Relaxed structures from a DFT study of a free-standing (11-20) film of 3 cation layers cut from wurtzite (P63mc) GaN; bare

They can include metastable forms, forms that only their symmetry keeps from distorting, and reference structures, such as a clean host or a free molecule. Many lattices were held, and may come from another functional. Learned potentials proposed many of the starting structures, and made any amorphous part.

A film (6 Ga and 6 N atoms), relaxed in r2SCAN+rVV10:
12
Lattice="5.1883 0 0 0 5.516 0 0 0 17.2" pbc="T T F"
N 1.919 1.805 6.984
N 4.513 3.708 6.984
Ga 0.098 2.023 7.168
Ga 2.693 3.49 7.168
Ga 2.556 0.895 8.6
N 4.515 0.926 8.6
N 1.921 4.587 8.6
Ga 5.151 4.617 8.6
Ga 0.099 2.023 10.032
Ga 2.693 3.49 10.032
N 1.919 1.805 10.216
N 4.513 3.708 10.216
